Relaxed structures from a DFT study of these cases:
- the reaction Co* + Cl* + HNMe2(g) → Co(NMe2)* + HCl(g) at a top Co atom (originally bonded to 5 Cl) on CoCl2(10-14)
- the reaction Co(NMe2)* + Cl* → Co vacancy + CoCl(NMe2)(g) at a top Co atom (originally bonded to 5 Cl) on CoCl2(10-14)
- the reaction Co* + 2 Cl* → Co vacancy + CoCl2(g) at a top Co atom (originally bonded to 5 Cl) on CoCl2(10-14)
- the reaction Co* + 2 Cl* + HNMe2(g) → Co vacancy + CoCl(NMe2)(g) + HCl(g) at a top Co atom (originally bonded to 5 Cl) on CoCl2(10-14)
- the etch reaction CoCl2(s) + HNMe2(g) → CoCl(NMe2)(g) + HCl(g) of bulk CoCl2 (R-3m)
- a top Co atom (originally bonded to 5 Cl) carrying 1 NMe2 (the surface has 1 Cl fewer) on CoCl2(10-14)

They can include metastable forms and reference structures, such as a clean host or a free molecule. Learned potentials proposed many of the starting structures, and made any amorphous part.

A slab (C2Cl47Co24H6N, net moment 72 μB), relaxed in r2SCAN+rVV10 with the first 18 atoms held:
80
Lattice="12.6963 0 0 4.9352 11.6979 0 0 0 27.5" pbc="T T F"
Cl 12.586 0.162 6.004
Cl 2.826 2.115 6
Cl 5.766 4.064 6.002
Cl 8.706 6.013 6.003
Cl 11.646 7.96 6.004
Cl 14.584 9.909 6.005
Cl 7.898 0.851 6.411
Cl 10.836 2.801 6.411
Cl 13.774 4.753 6.413
Cl 4.016 6.702 6.414
Cl 6.955 8.65 6.414
Cl 9.894 10.598 6.411
Co 10.335 0.365 6.519
Co 13.272 2.317 6.518
Co 3.514 4.268 6.518
Co 6.454 6.216 6.52
Co 9.395 8.165 6.52
Co 12.332 10.114 6.519
Co 7.786 1.016 8.813
Co 10.729 2.966 8.815
Co 13.669 4.911 8.83
Co 3.912 6.852 8.828
Co 6.857 8.804 8.828
Co 9.788 10.761 8.827
Cl 10.194 0.581 8.858
Cl 5.397 1.413 8.88
Cl 13.129 2.523 8.857
Cl 8.34 3.373 8.857
Cl 3.37 4.464 8.852
Cl 11.29 5.322 8.882
Cl 6.32 6.416 8.85
Cl 14.23 7.263 8.912
Cl 9.268 8.377 8.852
Cl 4.478 9.196 8.921
Cl 12.198 10.329 8.856
Cl 7.402 11.156 8.911
Cl 7.718 1.124 11.248
Co 5.334 1.506 11.328
Cl 10.654 3.071 11.251
Co 8.262 3.492 11.285
Cl 5.859 3.893 11.3
Cl 13.604 4.985 11.276
Co 11.23 5.417 11.329
Cl 8.827 5.862 11.301
Cl 3.865 6.888 11.266
Cl 6.845 8.861 11.263
Cl 9.75 10.848 11.27
Cl 2.926 1.91 11.359
Co 14.192 7.332 11.37
Cl 11.792 7.792 11.356
Co 4.46 9.228 11.382
Cl 14.764 9.714 11.425
Co 7.357 11.218 11.369
Cl 4.942 11.615 11.442
H 9.85 1.064 13.053
Co 5.689 4.068 13.638
Co 8.682 6.051 13.64
Cl 5.284 1.638 13.748
Co 2.773 2.017 13.705
Cl 8.166 3.632 13.7
Cl 11.128 5.517 13.746
Co 11.698 7.952 13.7
Cl 14.113 7.402 13.786
Cl 4.505 9.155 13.773
Co 14.731 9.843 13.784
Cl 7.35 11.299 13.778
Co 17.482 11.617 13.812
C 9.896 0.975 14.138
Cl 3.441 4.193 14.202
Cl 6.423 6.204 14.186
Cl 9.43 8.169 14.202
Cl 13.231 2.117 14.33
Cl 12.44 10.074 14.285
H 8.871 0.915 14.523
H 10.356 1.886 14.538
N 15.608 11.487 14.506
C 15.673 11.374 15.972
H 16.25 10.491 16.258
H 11.212 0.562 16.413
H 14.668 11.29 16.404

A slab (C2Cl47Co24H6N, net moment 72 μB), relaxed in r2SCAN+rVV10 with the first 18 atoms held:
80
Lattice="12.6963 0 0 4.9352 11.6979 0 0 0 27.5" pbc="T T F"
Cl 12.586 0.162 6.004
Cl 2.826 2.115 6
Cl 5.766 4.064 6.002
Cl 8.706 6.013 6.003
Cl 11.646 7.96 6.004
Cl 14.584 9.909 6.005
Cl 7.898 0.851 6.411
Cl 10.836 2.801 6.411
Cl 13.774 4.753 6.413
Cl 4.016 6.702 6.414
Cl 6.955 8.65 6.414
Cl 9.894 10.598 6.411
Co 10.335 0.365 6.519
Co 13.272 2.317 6.518
Co 3.514 4.268 6.518
Co 6.454 6.216 6.52
Co 9.395 8.165 6.52
Co 12.332 10.114 6.519
Co 7.79 1.019 8.816
Co 10.732 2.962 8.836
Co 13.668 4.9 8.821
Co 3.92 6.857 8.824
Cl 14.215 7.278 8.783
Co 6.846 8.809 8.835
Co 9.778 10.767 8.812
Cl 10.195 0.57 8.856
Cl 5.405 1.422 8.859
Cl 13.135 2.525 8.857
Cl 8.361 3.373 8.878
Cl 3.373 4.481 8.851
Cl 11.302 5.316 8.941
Cl 6.315 6.424 8.858
Cl 9.26 8.375 8.855
Cl 12.193 10.325 8.857
Cl 7.385 11.156 8.872
Cl 4.454 9.195 8.957
Co 14.12 7.415 11.116
Cl 7.721 1.115 11.243
Cl 9.715 10.871 11.232
Co 5.338 1.524 11.306
Cl 2.926 1.944 11.294
Cl 10.681 3.018 11.278
Co 8.3 3.451 11.331
Cl 5.892 3.904 11.294
Cl 13.652 5.04 11.268
Cl 3.799 6.92 11.274
Cl 6.829 8.879 11.273
Co 7.34 11.25 11.323
Co 11.253 5.356 11.432
Cl 8.858 5.827 11.352
Cl 4.934 11.639 11.362
Cl 11.828 7.769 11.492
Co 4.458 9.244 11.458
Cl 14.691 9.649 11.528
H 14.47 6.856 13.306
Co 2.764 2.102 13.636
Co 5.734 4.08 13.633
Co 12.554 0.023 13.716
Cl 5.22 1.7 13.717
Cl 8.19 3.539 13.734
Co 8.771 5.957 13.707
Cl 7.321 11.377 13.728
Cl 11.155 5.437 13.795
Co 11.662 8.323 13.797
Cl 4.482 9.354 13.816
Co 14.104 9.991 13.799
Cl 11.9 10.628 13.873
Cl 3.457 4.274 14.143
Cl 13.218 2.207 14.218
Cl 6.488 6.187 14.197
Cl 10.307 0.219 14.302
Cl 9.43 8.101 14.303
C 14.34 7.054 14.376
N 13.518 8.238 14.596
H 13.881 6.158 14.806
H 15.344 7.173 14.799
C 13.365 8.439 16.052
H 12.744 9.313 16.254
H 12.896 7.562 16.515
H 14.341 8.586 16.528

A slab (C2Cl47Co24H6N, net moment 72 μB), relaxed in r2SCAN+rVV10 with the first 18 atoms held:
80
Lattice="12.6963 0 0 4.9352 11.6979 0 0 0 27.5" pbc="T T F"
Cl 12.586 0.162 6.004
Cl 2.826 2.115 6
Cl 5.766 4.064 6.002
Cl 8.706 6.013 6.003
Cl 11.646 7.96 6.004
Cl 14.584 9.909 6.005
Cl 7.898 0.851 6.411
Cl 10.836 2.801 6.411
Cl 13.774 4.753 6.413
Cl 4.016 6.702 6.414
Cl 6.955 8.65 6.414
Cl 9.894 10.598 6.411
Co 10.335 0.365 6.519
Co 13.272 2.317 6.518
Co 3.514 4.268 6.518
Co 6.454 6.216 6.52
Co 9.395 8.165 6.52
Co 12.332 10.114 6.519
Co 7.786 1.016 8.813
Co 10.73 2.966 8.815
Co 13.667 4.91 8.828
Co 3.914 6.849 8.83
Co 6.857 8.806 8.827
Co 9.79 10.757 8.829
Cl 10.194 0.579 8.858
Cl 5.399 1.412 8.881
Cl 13.129 2.522 8.857
Cl 8.341 3.372 8.856
Cl 3.37 4.464 8.852
Cl 11.29 5.322 8.882
Cl 6.321 6.417 8.851
Cl 14.232 7.262 8.912
Cl 9.268 8.376 8.852
Cl 4.476 9.196 8.918
Cl 12.2 10.329 8.857
Cl 7.404 11.156 8.911
Cl 7.722 1.124 11.25
Co 5.337 1.501 11.33
Cl 10.653 3.071 11.251
Co 8.259 3.495 11.283
Cl 5.858 3.89 11.302
Cl 13.603 4.979 11.273
Co 11.231 5.416 11.33
Cl 8.827 5.862 11.303
Cl 3.867 6.888 11.265
Cl 6.84 8.862 11.264
Cl 9.749 10.846 11.273
Cl 2.929 1.908 11.358
Co 14.192 7.328 11.369
Cl 11.795 7.791 11.36
Co 4.454 9.231 11.376
Cl 14.762 9.712 11.437
Co 7.356 11.217 11.369
Cl 4.939 11.619 11.435
H 9.86 1.087 13.068
Co 5.72 4.083 13.642
Co 8.709 6.07 13.641
Cl 5.284 1.635 13.748
Co 2.798 2.038 13.703
Cl 8.167 3.634 13.702
Cl 11.128 5.514 13.75
Co 11.73 7.959 13.706
Cl 14.119 7.38 13.781
Cl 4.502 9.158 13.773
Co 14.785 9.847 13.803
Cl 7.334 11.307 13.782
Co 17.508 11.656 13.801
C 9.92 0.997 14.153
Cl 3.474 4.213 14.202
Cl 6.451 6.226 14.183
Cl 9.463 8.189 14.202
Cl 13.253 2.158 14.31
Cl 12.495 10.071 14.315
H 8.901 0.929 14.55
H 10.378 1.911 14.549
N 15.641 11.512 14.51
C 15.719 11.394 15.975
H 16.303 10.513 16.254
H 11.258 0.583 16.415
H 14.718 11.304 16.415

A slab (C2Cl47Co24H6N, net moment 72 μB), relaxed in r2SCAN+rVV10 with the first 18 atoms held:
80
Lattice="12.6963 0 0 4.9352 11.6979 0 0 0 27.5" pbc="T T F"
Cl 12.586 0.162 6.004
Cl 2.826 2.115 6
Cl 5.766 4.064 6.002
Cl 8.706 6.013 6.003
Cl 11.646 7.96 6.004
Cl 14.584 9.909 6.005
Cl 7.898 0.851 6.411
Cl 10.836 2.801 6.411
Cl 13.774 4.753 6.413
Cl 4.016 6.702 6.414
Cl 6.955 8.65 6.414
Cl 9.894 10.598 6.411
Co 10.335 0.365 6.519
Co 13.272 2.317 6.518
Co 3.514 4.268 6.518
Co 6.454 6.216 6.52
Co 9.395 8.165 6.52
Co 12.332 10.114 6.519
Co 7.788 1.023 8.812
Co 10.731 2.963 8.835
Co 13.666 4.902 8.82
Co 3.921 6.858 8.822
Cl 14.214 7.278 8.785
Co 6.846 8.809 8.836
Co 9.781 10.763 8.816
Cl 10.193 0.57 8.855
Cl 5.402 1.421 8.857
Cl 13.135 2.527 8.856
Cl 8.36 3.375 8.874
Cl 3.372 4.482 8.851
Cl 11.302 5.32 8.949
Cl 6.316 6.425 8.858
Cl 9.261 8.374 8.856
Cl 4.455 9.198 8.949
Cl 12.193 10.326 8.857
Cl 7.39 11.155 8.873
Co 14.126 7.41 11.118
Cl 7.717 1.117 11.237
Cl 9.719 10.869 11.238
Co 5.334 1.525 11.305
Cl 2.925 1.942 11.291
Cl 10.677 3.011 11.273
Co 8.297 3.452 11.329
Cl 5.887 3.906 11.292
Cl 13.653 5.037 11.27
Cl 3.801 6.922 11.271
Cl 6.825 8.879 11.273
Co 7.342 11.246 11.325
Co 11.251 5.348 11.442
Cl 8.858 5.825 11.355
Co 4.451 9.254 11.442
Cl 4.937 11.646 11.354
Cl 11.837 7.765 11.512
Cl 14.69 9.657 11.506
H 14.462 6.877 13.294
Co 2.796 2.13 13.634
Co 5.769 4.102 13.635
Co 12.582 0.055 13.71
Cl 5.213 1.705 13.717
Cl 8.181 3.532 13.729
Co 8.813 5.975 13.711
Cl 7.313 11.379 13.727
Cl 11.146 5.388 13.803
Co 11.71 8.399 13.796
Cl 4.446 9.373 13.802
Co 14.167 10.026 13.788
Cl 11.957 10.686 13.884
Cl 3.493 4.307 14.139
Cl 13.255 2.241 14.212
Cl 6.536 6.208 14.211
Cl 10.339 0.273 14.291
Cl 9.486 8.126 14.294
C 14.349 7.079 14.366
N 13.557 8.282 14.595
H 13.875 6.193 14.801
H 15.36 7.175 14.775
C 13.434 8.49 16.052
H 12.848 9.386 16.262
H 12.943 7.632 16.526
H 14.424 8.604 16.511

A molecule (C2ClCoH6N, net moment 3 μB), relaxed in r2SCAN+rVV10:
11
C2ClCoH6N
Co 0.431 1.706 0.944
Cl 1.238 3.362 1.918
N 0.056 0.162 0.091
C -1.306 -0.134 -0.303
C 0.97 -0.891 -0.276
H -1.656 -1.061 0.171
H -1.377 -0.274 -1.389
H -1.986 0.67 -0.018
H 0.684 -1.84 0.198
H 1.985 -0.644 0.028
H 0.96 -1.056 -1.362
